Relaxed structures from a DFT study of a free-standing (-111) film of 6 cation layers cut from monoclinic (P21/c) HfO2; 2×1 cell, bare, doped with 1 Si for Hf per 87 Å² cell

They can include metastable forms, forms that only their symmetry keeps from distorting, and reference structures, such as a clean host or a free molecule. Many lattices were held, and may come from another functional. Learned potentials proposed many of the starting structures, and made any amorphous part.

A film (47 Hf, 96 O and 1 Si atoms), relaxed in r2SCAN+rVV10:
144
Lattice="13.3856 0 0 3.2212 6.5086 0 0 0 32.2" pbc="T T F"
O 8.456 4.363 7.011
O 15.149 4.363 7.01
O 5.499 3.515 7.449
O 12.191 3.516 7.45
O 0.274 0.175 7.565
O 6.966 0.176 7.566
O 3.356 2.351 7.931
O 10.049 2.352 7.93
Hf 3.518 4.46 7.901
Hf 10.21 4.461 7.902
Hf 5.343 1.573 8.172
Hf 12.035 1.573 8.171
O 7.197 6.496 8.179
O 13.889 6.496 8.178
Hf 7.104 4.442 8.442
Hf 13.796 4.442 8.441
Hf 2.053 0.864 8.461
Hf 8.745 0.864 8.461
O 7.292 2.306 8.955
O 13.985 2.306 8.954
O 5.11 5.39 9.161
O 11.803 5.392 9.162
O 2.331 4.557 9.502
O 9.024 4.557 9.504
O 5.098 1.861 10.133
O 11.79 1.861 10.132
O 2.336 1.138 10.511
O 9.028 1.14 10.512
O 6.845 4.226 10.741
O 13.537 4.227 10.74
Hf 7.049 2.063 11.056
Hf 13.741 2.062 11.053
O 0.171 0.021 11.193
O 6.863 0.021 11.194
Hf 5.334 5.598 11.285
Hf 12.026 5.599 11.286
Hf 8.788 4.966 11.486
Hf 15.481 4.966 11.483
O 4.034 4.061 11.612
O 10.726 4.062 11.613
Hf 3.827 2.045 11.758
Hf 10.518 2.047 11.759
O 7.292 6.38 12.051
O 13.983 6.381 12.05
O 1.867 2.94 12.261
O 8.559 2.942 12.267
O 5.751 2.178 12.627
O 12.442 2.178 12.623
O 5.128 6.022 13.298
O 11.816 6.024 13.299
O 9.026 5.226 13.672
O 15.719 5.224 13.668
O 3.596 1.815 13.885
O 10.288 1.82 13.887
Hf 7.054 6.137 14.189
Hf 13.743 6.136 14.184
O 6.859 4.112 14.341
O 13.55 4.112 14.333
Hf 2.101 3.224 14.449
Hf 8.79 3.228 14.46
Hf 5.566 2.548 14.634
Hf 12.256 2.553 14.628
O 7.498 1.665 14.735
O 14.187 1.665 14.731
Hf 3.837 6.146 14.872
Hf 10.524 6.151 14.88
O 4.079 3.961 15.196
O 10.761 3.965 15.207
O 5.331 0.548 15.407
O 12.022 0.547 15.397
O 5.766 6.279 15.771
O 12.457 6.277 15.769
O 1.911 3.597 16.434
O 8.592 3.594 16.456
O 5.816 2.81 16.825
O 12.499 2.816 16.812
O 3.601 5.915 17.013
O 10.292 5.928 17.024
Hf 3.841 3.734 17.338
Hf 10.522 3.735 17.341
O 3.654 1.709 17.52
O 10.336 1.716 17.522
Hf 5.575 0.816 17.62
Hf 12.277 0.812 17.58
Hf 2.354 0.138 17.765
Hf 9.045 0.141 17.759
O 7.5 5.764 17.861
O 14.188 5.766 17.852
Hf 7.301 3.747 18.043
Hf 14.008 3.742 18.013
O 0.866 1.551 18.324
O 7.553 1.549 18.37
O 5.343 4.651 18.545
O 12.023 4.652 18.538
O 2.54 3.899 18.889
O 9.22 3.939 18.919
O 5.419 1.114 19.648
O 12.112 1.118 19.587
O 2.594 0.407 19.966
O 9.266 0.388 19.965
O 13.768 3.479 20.129
O 7.072 3.477 20.182
Hf 0.655 1.311 20.46
Hf 7.33 1.288 20.48
Hf 12.285 4.859 20.724
O 3.671 5.806 20.682
Hf 5.576 4.888 20.767
O 10.365 5.797 20.803
O 4.278 3.318 20.926
O 10.944 3.304 20.903
Hf 2.344 4.249 20.918
Hf 9.021 4.252 20.925
Hf 10.816 1.282 21.136
Hf 4.055 1.322 21.215
O 14.204 5.624 21.481
O 7.536 5.656 21.485
O 2.103 2.246 21.686
O 8.844 2.253 21.667
O 12.757 1.531 22.068
O 6.007 1.527 22.153
O 12.163 4.769 22.74
O 5.402 5.064 22.782
O 2.579 4.457 22.997
O 10.6 0.998 23.228
O 9.053 4.345 23.197
O 3.712 1.027 23.267
O 8.013 0.582 23.444
Si 6.548 1.295 23.688
Hf 9.135 2.369 23.743
Hf 14.035 5.351 23.742
Hf 7.244 5.584 23.729
Hf 2.384 2.508 23.897
Hf 12.565 1.714 24.042
O 13.89 3.338 24.201
O 1.088 0.931 24.311
O 7.142 2.684 24.31
Hf 10.965 5.147 24.256
Hf 4.131 5.287 24.406
O 5.872 0.051 24.515
O 10.875 3.075 24.682
O 15.558 6.302 24.766
O 3.574 3.485 25.117
O 6.005 5.422 25.19
O 12.606 5.576 25.169

A film (47 Hf, 96 O and 1 Si atoms), relaxed in r2SCAN+rVV10:
144
Lattice="13.3856 0 0 3.2212 6.5086 0 0 0 32.1" pbc="T T F"
O 8.469 4.266 7
O 15.161 4.266 7
O 5.513 3.414 7.438
O 12.205 3.415 7.439
O 0.287 0.069 7.552
O 6.981 0.069 7.553
O 3.37 2.239 7.891
O 10.063 2.239 7.89
Hf 3.532 4.354 7.887
Hf 10.225 4.354 7.888
Hf 5.358 1.469 8.159
Hf 12.05 1.469 8.157
O 7.218 6.391 8.192
O 13.909 6.391 8.19
Hf 2.067 0.762 8.446
Hf 8.759 0.762 8.446
Hf 7.118 4.335 8.431
Hf 13.81 4.336 8.432
O 7.305 2.201 8.938
O 13.998 2.201 8.937
O 5.123 5.288 9.147
O 11.816 5.288 9.15
O 2.353 4.428 9.495
O 9.047 4.425 9.495
O 5.109 1.784 10.117
O 11.799 1.783 10.115
O 2.349 1.046 10.494
O 9.041 1.048 10.495
O 6.858 4.128 10.725
O 13.55 4.129 10.725
Hf 7.064 1.966 11.041
Hf 13.755 1.965 11.038
O 10.095 6.43 11.15
O 3.401 6.429 11.152
Hf 5.348 5.503 11.265
Hf 12.039 5.505 11.269
Hf 8.802 4.872 11.47
Hf 15.492 4.873 11.47
O 4.054 3.971 11.627
O 10.747 3.972 11.629
Hf 3.839 1.951 11.742
Hf 10.529 1.951 11.743
O 7.304 6.287 12.023
O 13.991 6.287 12.028
O 1.881 2.845 12.248
O 8.573 2.848 12.253
O 5.77 2.052 12.616
O 12.458 2.055 12.609
O 5.138 5.98 13.271
O 11.819 5.985 13.278
O 9.036 5.156 13.65
O 15.727 5.151 13.648
O 3.608 1.732 13.873
O 10.295 1.739 13.872
Hf 7.072 6.057 14.162
Hf 13.745 6.057 14.171
O 6.864 4.027 14.266
O 13.554 4.027 14.254
Hf 2.108 3.148 14.432
Hf 8.802 3.155 14.447
Hf 5.578 2.477 14.611
Hf 12.256 2.49 14.602
O 0.818 1.597 14.764
O 7.519 1.598 14.779
Hf 3.846 6.072 14.84
Hf 10.542 6.07 14.865
O 4.084 3.889 15.159
O 10.761 3.896 15.172
O 5.346 0.471 15.391
O 12.032 0.479 15.362
O 5.789 6.144 15.749
O 12.474 6.132 15.769
O 1.902 3.617 16.405
O 8.587 3.634 16.425
O 5.82 2.779 16.793
O 12.493 2.793 16.771
O 3.603 5.859 16.983
O 10.302 5.87 17.02
Hf 3.843 3.688 17.297
Hf 10.531 3.685 17.337
O 10.313 1.649 17.361
O 3.647 1.653 17.392
Hf 12.261 0.774 17.509
Hf 5.594 0.773 17.567
Hf 2.356 0.103 17.714
Hf 9.034 0.091 17.771
O 7.525 5.74 17.944
O 14.213 5.737 17.903
Hf 7.314 3.698 18.018
Hf 13.978 3.717 17.985
O 0.847 1.518 18.237
O 7.546 1.525 18.336
O 5.335 4.613 18.515
O 12.035 4.598 18.554
O 9.241 3.731 18.913
O 2.551 3.757 18.884
O 12.042 1.294 19.479
O 5.394 1.273 19.561
O 2.578 0.43 19.891
O 9.286 0.404 19.918
O 13.794 3.502 20.106
O 7.062 3.546 20.178
Hf 13.967 1.307 20.342
O 10.292 5.8 20.427
Hf 7.339 1.289 20.484
O 3.597 5.792 20.456
Hf 5.557 4.94 20.687
Hf 2.318 4.259 20.835
Hf 9.008 4.324 20.894
Hf 12.292 4.858 20.859
O 4.241 3.388 21.026
Hf 4.109 1.35 21.084
Hf 10.759 1.328 21.069
O 10.948 3.377 21.071
O 14.32 5.722 21.423
O 7.48 5.751 21.511
O 2.056 2.169 21.635
O 8.795 2.29 21.678
O 12.723 1.4 21.921
O 6.013 1.515 22.083
O 11.867 6.019 22.503
O 5.248 5.422 22.656
O 13.133 3.842 22.813
O 9.331 4.624 22.968
O 10.605 1.2 23.221
O 2.489 4.073 23.184
O 3.7 1.429 23.27
Si 2.344 2.415 23.288
Hf 14.027 5.6 23.591
Hf 9.136 2.645 23.713
Hf 7.241 5.619 23.718
Hf 12.518 2.157 23.752
O 7.227 3.591 23.91
Hf 5.857 1.996 24.056
O 1.144 1.944 24.224
Hf 10.874 5.635 24.154
Hf 4.182 5.239 24.325
O 15.82 6.423 24.398
O 7.829 1.246 24.476
O 5.639 0.012 24.629
O 10.891 3.368 24.558
O 4.581 3.362 24.801
O 12.699 5.511 25
O 5.87 5.868 25.1

A film (47 Hf, 96 O and 1 Si atoms), relaxed in r2SCAN+rVV10:
144
Lattice="13.3856 0 0 3.2212 6.5086 0 0 0 32.1" pbc="T T F"
O 8.486 4.271 6.999
O 15.178 4.27 6.998
O 5.53 3.418 7.438
O 12.222 3.419 7.439
O 0.304 0.074 7.551
O 6.998 0.073 7.552
O 3.387 2.244 7.89
O 10.08 2.244 7.889
Hf 3.549 4.358 7.886
Hf 10.242 4.358 7.887
Hf 5.375 1.474 8.157
Hf 12.067 1.474 8.157
O 7.235 6.395 8.19
O 13.927 6.395 8.189
Hf 2.083 0.766 8.445
Hf 8.776 0.766 8.446
Hf 7.135 4.34 8.43
Hf 13.827 4.341 8.431
O 7.322 2.205 8.937
O 14.015 2.205 8.936
O 5.14 5.292 9.146
O 11.833 5.293 9.149
O 2.37 4.432 9.493
O 9.064 4.43 9.494
O 5.125 1.788 10.116
O 11.817 1.787 10.114
O 2.365 1.051 10.493
O 9.058 1.052 10.494
O 6.875 4.131 10.724
O 13.567 4.133 10.725
Hf 7.08 1.97 11.04
Hf 13.771 1.969 11.038
O 3.418 6.433 11.149
O 10.112 6.433 11.149
Hf 5.364 5.507 11.264
Hf 12.056 5.509 11.269
Hf 8.819 4.876 11.468
Hf 15.508 4.878 11.468
O 4.07 3.975 11.626
O 10.764 3.975 11.629
Hf 3.856 1.955 11.741
Hf 10.547 1.955 11.742
O 7.32 6.291 12.022
O 14.007 6.291 12.026
O 1.898 2.85 12.248
O 8.589 2.852 12.251
O 5.785 2.055 12.614
O 12.476 2.057 12.611
O 5.151 5.987 13.27
O 11.837 5.989 13.278
O 9.052 5.159 13.648
O 15.742 5.158 13.645
O 3.623 1.735 13.872
O 10.312 1.741 13.871
Hf 7.085 6.06 14.16
Hf 13.764 6.062 14.171
O 6.879 4.03 14.261
O 13.57 4.031 14.253
Hf 2.123 3.154 14.43
Hf 8.818 3.156 14.441
Hf 5.591 2.481 14.61
Hf 12.274 2.491 14.606
O 0.837 1.602 14.77
O 7.534 1.601 14.779
Hf 3.859 6.076 14.841
Hf 10.557 6.072 14.862
O 4.095 3.895 15.155
O 10.778 3.897 15.169
O 5.36 0.473 15.387
O 12.049 0.482 15.369
O 5.803 6.141 15.749
O 12.492 6.133 15.768
O 1.915 3.633 16.404
O 8.603 3.639 16.417
O 5.828 2.787 16.788
O 12.513 2.799 16.775
O 3.618 5.869 16.985
O 10.314 5.868 17.015
Hf 3.852 3.692 17.298
Hf 10.549 3.689 17.332
O 3.657 1.655 17.366
O 10.334 1.651 17.362
Hf 12.284 0.782 17.53
Hf 5.601 0.774 17.563
Hf 2.362 0.117 17.708
Hf 9.052 0.096 17.762
O 14.234 5.745 17.927
Hf 7.323 3.701 18.002
Hf 14 3.718 17.991
O 7.532 5.744 17.951
O 0.868 1.53 18.252
O 7.551 1.524 18.311
O 5.345 4.625 18.511
O 12.052 4.605 18.554
O 2.578 3.736 18.89
O 9.248 3.718 18.902
O 5.388 1.295 19.55
O 12.081 1.337 19.494
O 9.285 0.435 19.904
O 2.585 0.459 19.89
O 13.812 3.515 20.115
O 7.063 3.529 20.154
Hf 14.025 1.349 20.388
O 3.607 5.817 20.431
O 10.279 5.802 20.389
Hf 7.345 1.288 20.451
Hf 5.558 4.941 20.655
Hf 2.32 4.287 20.847
Hf 12.288 4.882 20.839
Hf 8.998 4.324 20.869
Hf 4.079 1.348 21.079
Hf 10.774 1.36 21.05
O 4.283 3.406 21.084
O 10.939 3.405 21.077
O 14.297 5.771 21.378
O 7.464 5.719 21.475
O 2.154 2.251 21.701
O 8.784 2.295 21.665
O 12.755 1.422 21.943
O 6.024 1.452 22.066
O 11.817 6.055 22.471
O 5.218 5.521 22.613
O 13.09 3.917 22.758
O 9.24 4.6 22.982
O 2.393 4.293 23.07
O 3.722 1.247 23.229
O 10.608 1.24 23.201
Si 2.622 2.598 23.467
Hf 14.026 5.661 23.537
Hf 12.605 2.243 23.745
Hf 9.104 2.625 23.691
Hf 7.189 5.576 23.69
O 7.093 3.533 23.876
Hf 5.804 1.897 23.972
Hf 10.866 5.599 24.128
O 1.259 2.164 24.246
Hf 4.075 5.316 24.202
O 12.628 0.047 24.402
O 7.774 1.224 24.446
O 4.054 3.232 24.423
O 10.877 3.389 24.531
O 8.828 6.472 24.635
O 12.703 5.519 24.956
O 5.774 5.67 25.102

A film (47 Hf, 96 O and 1 Si atoms), relaxed in r2SCAN+rVV10:
144
Lattice="13.3856 0 0 3.2212 6.5086 0 0 0 32.2" pbc="T T F"
O 8.429 4.376 6.997
O 15.118 4.376 6.997
O 5.471 3.527 7.435
O 12.163 3.53 7.439
O 0.243 0.19 7.552
O 6.939 0.186 7.551
O 3.327 2.364 7.915
O 10.021 2.363 7.915
Hf 3.488 4.472 7.886
Hf 10.183 4.473 7.89
O 3.946 0 8.165
O 10.64 0 8.168
Hf 5.315 1.585 8.156
Hf 12.006 1.587 8.16
Hf 2.023 0.877 8.446
Hf 8.717 0.877 8.447
Hf 7.076 4.454 8.426
Hf 13.768 4.455 8.429
O 7.265 2.318 8.939
O 13.955 2.319 8.943
O 5.08 5.403 9.143
O 11.774 5.405 9.152
O 2.303 4.57 9.488
O 8.996 4.569 9.491
O 5.071 1.873 10.116
O 11.759 1.877 10.121
O 2.306 1.151 10.497
O 9 1.155 10.499
O 6.816 4.238 10.724
O 13.509 4.244 10.729
Hf 7.024 2.077 11.041
Hf 13.708 2.075 11.042
O 0.139 0.035 11.179
O 6.837 0.034 11.184
Hf 5.307 5.609 11.265
Hf 11.997 5.616 11.275
Hf 8.762 4.976 11.475
Hf 15.45 4.982 11.47
O 4.002 4.075 11.595
O 10.701 4.077 11.598
Hf 3.8 2.057 11.74
Hf 10.486 2.065 11.75
O 7.27 6.391 12.033
O 13.949 6.399 12.045
O 1.836 2.955 12.248
O 8.531 2.955 12.257
O 5.723 2.193 12.605
O 12.41 2.198 12.615
O 5.103 6.034 13.27
O 11.785 6.026 13.299
O 9.009 5.228 13.663
O 15.683 5.241 13.656
O 3.569 1.825 13.866
O 10.258 1.849 13.881
Hf 7.029 6.149 14.169
Hf 13.71 6.155 14.177
O 6.834 4.124 14.331
O 13.515 4.135 14.336
Hf 2.071 3.238 14.427
Hf 8.757 3.246 14.472
Hf 5.544 2.554 14.611
Hf 12.22 2.576 14.622
O 7.475 1.674 14.71
O 14.147 1.686 14.706
Hf 3.813 6.17 14.844
Hf 10.503 6.161 14.881
O 4.053 3.973 15.161
O 10.724 3.978 15.245
O 5.32 0.548 15.382
O 11.982 0.573 15.384
O 5.736 6.31 15.729
O 12.429 6.33 15.775
O 1.871 3.597 16.413
O 8.552 3.603 16.482
O 5.822 2.8 16.781
O 12.459 2.817 16.818
O 3.555 5.93 16.961
O 10.283 5.951 17.054
Hf 3.829 3.742 17.282
Hf 10.46 3.739 17.375
O 3.652 1.727 17.466
Hf 5.562 0.843 17.589
Hf 12.259 0.799 17.555
O 10.328 1.727 17.611
Hf 2.347 0.134 17.744
Hf 9.024 0.15 17.778
O 7.501 5.785 17.8
O 14.147 5.753 17.811
Hf 13.988 3.727 17.991
Hf 7.212 3.807 18.066
O 0.832 1.541 18.292
O 7.544 1.618 18.428
O 5.303 4.666 18.381
O 12.005 4.641 18.558
O 2.535 3.924 18.874
O 9.116 3.899 18.98
O 12.194 0.893 19.614
O 5.432 1.083 19.62
O 2.653 0.54 19.841
O 9.312 0.365 19.973
O 13.791 3.393 20.135
O 6.755 3.821 20.314
Hf 0.733 1.199 20.407
Hf 7.32 1.248 20.503
Hf 12.331 4.836 20.72
O 4.012 5.577 20.668
O 10.419 5.78 20.714
O 11.009 3.267 20.923
Hf 2.343 4.172 20.876
O 4.275 3.206 20.955
Hf 9.05 4.282 20.97
Si 5.311 4.464 20.973
Hf 10.856 1.247 21.112
Hf 4.09 1.122 21.157
O 14.283 5.55 21.446
O 2.141 2.183 21.697
O 8.801 2.24 21.669
O 7.828 5.732 21.655
O 12.805 1.427 22.026
O 6.08 1.593 22.094
O 5.552 4.917 22.554
O 12.139 5.11 22.728
O 2.635 4.391 22.992
O 9.373 4.363 23.101
O 10.605 0.954 23.19
O 3.894 0.983 23.303
Hf 2.471 2.424 23.738
Hf 9.178 2.398 23.749
Hf 7.425 5.338 23.749
Hf 14.031 5.322 23.763
Hf 5.888 1.735 24.045
Hf 12.577 1.682 23.99
O 1.167 0.869 24.065
O 7.864 0.878 24.143
O 13.961 3.273 24.124
O 7.314 3.284 24.197
Hf 4.242 5.301 24.178
Hf 10.94 5.31 24.318
O 10.975 3.049 24.646
O 4.248 3.143 24.628
O 15.655 6.257 24.719
O 8.966 6.286 24.77
O 5.955 5.465 25.075
O 12.695 5.458 25.203

A film (47 Hf, 96 O and 1 Si atoms), relaxed in r2SCAN+rVV10:
144
Lattice="13.3856 0 0 3.2212 6.5086 0 0 0 32.2" pbc="T T F"
O 8.455 4.359 7.017
O 15.148 4.361 7.022
O 5.497 3.512 7.461
O 12.192 3.51 7.459
O 0.272 0.172 7.577
O 6.965 0.171 7.576
O 3.355 2.346 7.935
O 10.048 2.346 7.937
Hf 3.517 4.456 7.914
Hf 10.21 4.456 7.907
Hf 5.341 1.57 8.184
Hf 12.036 1.568 8.184
O 7.197 6.492 8.193
O 13.89 6.492 8.196
Hf 7.103 4.438 8.449
Hf 2.051 0.862 8.471
Hf 8.744 0.861 8.471
Hf 13.797 4.436 8.453
O 7.29 2.301 8.966
O 13.985 2.302 8.966
O 5.108 5.389 9.172
O 11.802 5.385 9.167
O 2.333 4.546 9.517
O 9.024 4.551 9.507
O 5.092 1.863 10.144
O 11.794 1.858 10.145
O 2.333 1.141 10.522
O 9.029 1.133 10.522
O 6.843 4.226 10.748
O 13.539 4.221 10.752
Hf 7.04 2.058 11.067
Hf 13.746 2.059 11.07
O 0.169 0.017 11.208
O 6.861 0.018 11.196
Hf 5.332 5.599 11.292
Hf 12.027 5.593 11.287
Hf 8.785 4.964 11.486
Hf 15.484 4.955 11.502
O 4.036 4.06 11.623
O 10.723 4.058 11.616
Hf 3.82 2.048 11.776
Hf 10.521 2.043 11.766
O 7.286 6.382 12.056
O 13.993 6.374 12.06
O 1.865 2.935 12.294
O 8.557 2.939 12.267
O 5.744 2.174 12.64
O 12.448 2.183 12.64
O 5.121 6.023 13.308
O 11.821 6.014 13.294
O 9.018 5.227 13.669
O 15.73 5.204 13.69
O 3.592 1.829 13.905
O 10.287 1.813 13.889
Hf 7.053 6.138 14.187
Hf 13.748 6.134 14.186
O 6.85 4.116 14.336
Hf 8.789 3.223 14.446
O 13.568 4.111 14.387
Hf 2.104 3.224 14.522
Hf 12.264 2.552 14.644
O 7.485 1.672 14.739
Hf 5.552 2.563 14.651
O 14.199 1.662 14.777
Hf 3.84 6.134 14.891
Hf 10.521 6.156 14.866
O 10.766 3.964 15.185
O 4.062 3.956 15.275
O 12.033 0.544 15.386
O 5.319 0.557 15.405
O 12.445 6.295 15.745
O 5.772 6.274 15.772
O 8.595 3.601 16.431
O 1.933 3.578 16.551
O 5.794 2.821 16.839
O 12.501 2.822 16.829
O 3.599 5.894 17.038
O 10.285 5.926 16.997
Hf 10.532 3.734 17.316
Hf 3.806 3.735 17.448
O 10.345 1.714 17.487
Hf 5.582 0.816 17.591
Hf 12.278 0.805 17.574
O 3.64 1.724 17.565
Hf 9.051 0.15 17.731
Hf 2.354 0.132 17.757
O 14.179 5.759 17.793
O 7.512 5.759 17.858
Hf 7.319 3.737 18.018
Hf 13.979 3.756 18.097
O 0.894 1.543 18.293
O 7.56 1.547 18.336
O 12.011 4.687 18.5
O 5.343 4.646 18.559
O 9.239 3.87 18.891
O 2.451 4.025 19.224
O 12.118 1.04 19.558
O 5.405 1.193 19.59
O 2.616 0.364 19.916
O 9.308 0.373 19.946
O 13.509 3.298 20.049
O 7.085 3.482 20.152
Hf 7.337 1.283 20.448
Hf 0.681 1.353 20.42
O 10.352 5.791 20.622
Hf 12.314 4.823 20.654
Hf 5.638 4.896 20.716
O 3.688 5.816 20.693
Hf 9.05 4.25 20.902
Si 2.657 4.537 20.937
O 10.958 3.283 20.95
O 4.134 3.422 20.956
Hf 4.083 1.318 21.146
Hf 10.841 1.257 21.085
O 14.442 5.399 21.232
O 7.572 5.65 21.458
O 2.135 2.043 21.703
O 8.82 2.199 21.667
O 12.761 1.482 22.037
O 6.038 1.6 22.045
O 12.146 5.229 22.619
O 2.637 4.408 22.739
O 5.45 5.188 22.704
O 9.308 4.429 23.028
O 10.588 0.94 23.157
O 3.919 1.009 23.262
Hf 14.041 5.326 23.623
Hf 2.424 2.445 23.655
Hf 9.155 2.433 23.692
Hf 7.34 5.382 23.77
Hf 12.56 1.699 23.982
Hf 5.855 1.754 24.016
O 13.937 3.312 23.988
O 7.839 0.926 24.125
O 7.264 3.318 24.111
O 1.145 0.947 24.238
Hf 10.94 5.356 24.229
Hf 4.235 5.333 24.262
O 10.958 3.089 24.56
O 4.183 3.191 24.578
O 15.635 6.214 24.633
O 8.946 6.319 24.741
O 12.693 5.453 25.089
O 5.961 5.478 25.183

A film (47 Hf, 96 O and 1 Si atoms), relaxed in r2SCAN+rVV10:
144
Lattice="13.3856 0 0 3.2212 6.5086 0 0 0 32.2" pbc="T T F"
O 8.451 4.327 7.006
O 15.145 4.327 7.006
O 5.496 3.476 7.444
O 12.189 3.476 7.443
O 0.271 0.132 7.559
O 6.963 0.133 7.559
O 3.354 2.304 7.907
O 10.045 2.305 7.907
Hf 3.516 4.417 7.895
Hf 10.207 4.417 7.895
Hf 5.341 1.532 8.165
Hf 12.033 1.532 8.162
O 7.199 6.454 8.191
O 13.89 6.454 8.189
Hf 7.1 4.399 8.438
Hf 13.794 4.399 8.437
Hf 2.05 0.822 8.453
Hf 8.741 0.824 8.454
O 7.288 2.264 8.946
O 13.982 2.263 8.943
O 5.106 5.349 9.156
O 11.798 5.35 9.154
O 2.334 4.498 9.499
O 9.025 4.499 9.5
O 5.092 1.838 10.125
O 11.785 1.836 10.121
O 2.333 1.104 10.502
O 9.023 1.106 10.504
O 6.84 4.19 10.733
O 13.534 4.188 10.733
Hf 7.043 2.026 11.049
Hf 13.74 2.026 11.044
O 3.387 6.491 11.171
O 10.076 6.492 11.166
Hf 5.331 5.564 11.28
Hf 12.021 5.563 11.276
Hf 8.779 4.936 11.477
Hf 15.48 4.93 11.477
O 4.037 4.028 11.626
O 10.722 4.031 11.624
Hf 10.514 2.013 11.745
Hf 3.824 2.007 11.752
O 7.282 6.347 12.04
O 13.98 6.346 12.034
O 1.866 2.902 12.255
O 8.553 2.911 12.256
O 5.75 2.121 12.625
O 12.44 2.129 12.612
O 5.121 6.017 13.293
O 11.807 6.018 13.281
O 9.009 5.215 13.665
O 15.718 5.201 13.659
O 3.595 1.786 13.886
O 10.28 1.788 13.873
Hf 7.037 6.112 14.195
Hf 13.742 6.109 14.165
O 6.846 4.081 14.303
O 13.544 4.084 14.296
Hf 2.098 3.202 14.441
Hf 8.783 3.202 14.436
Hf 5.558 2.526 14.63
Hf 12.25 2.529 14.61
O 7.492 1.642 14.749
O 14.187 1.646 14.744
Hf 3.836 6.126 14.874
Hf 10.512 6.126 14.864
O 4.074 3.942 15.184
O 10.751 3.943 15.167
O 5.315 0.525 15.441
O 12.017 0.525 15.379
O 12.448 6.22 15.747
O 5.768 6.224 15.782
O 1.905 3.605 16.419
O 8.582 3.614 16.422
O 5.803 2.795 16.815
O 12.48 2.817 16.789
O 3.587 5.909 17.017
O 10.269 5.907 17.003
Hf 3.829 3.731 17.329
Hf 10.518 3.725 17.31
O 10.314 1.696 17.444
O 3.648 1.696 17.496
Hf 5.534 0.797 17.614
Hf 12.26 0.81 17.564
Hf 9.035 0.123 17.717
Hf 2.328 0.15 17.8
O 14.178 5.764 17.837
O 7.509 5.76 17.934
Hf 7.293 3.738 18.005
Hf 13.986 3.741 17.993
O 7.479 1.504 18.339
O 0.841 1.57 18.286
O 5.333 4.629 18.522
O 12.006 4.66 18.513
O 9.24 3.825 18.893
O 2.535 3.887 18.887
O 12.099 1.142 19.568
O 5.305 1.176 19.82
O 2.518 0.391 19.909
O 9.313 0.422 19.912
O 7.075 3.453 20.088
O 13.729 3.519 20.076
Hf 0.669 1.303 20.431
Hf 7.437 1.325 20.412
O 10.345 5.836 20.62
Hf 12.286 4.898 20.705
Hf 5.647 4.992 20.696
O 3.653 5.79 20.686
Hf 2.312 4.268 20.89
Hf 9.055 4.26 20.896
O 4.287 3.281 21.001
O 11.005 3.338 20.994
Hf 10.837 1.296 21.151
Si 4.697 1.728 21.261
O 7.53 5.443 21.514
O 14.217 5.627 21.474
O 8.858 2.218 21.692
O 1.908 2.381 21.675
O 6.194 1.762 22.042
O 12.732 1.506 22.06
O 3.971 1.213 22.703
O 5.366 5.207 22.697
O 12.074 5.288 22.707
O 2.6 4.491 23.062
O 9.32 4.462 23.058
O 10.573 1.04 23.262
Hf 2.425 2.486 23.604
Hf 7.298 5.381 23.649
Hf 9.162 2.496 23.761
Hf 14.003 5.413 23.778
Hf 12.535 1.788 24.017
Hf 5.852 1.86 24.044
O 1.146 0.978 24.119
O 7.264 3.393 24.144
O 13.917 3.361 24.081
O 7.818 1.01 24.261
Hf 4.191 5.43 24.279
Hf 10.891 5.423 24.282
O 4.226 3.068 24.593
O 10.923 3.179 24.648
O 8.807 6.449 24.626
O 15.606 6.372 24.77
O 5.957 5.571 25.127
O 12.63 5.509 25.194
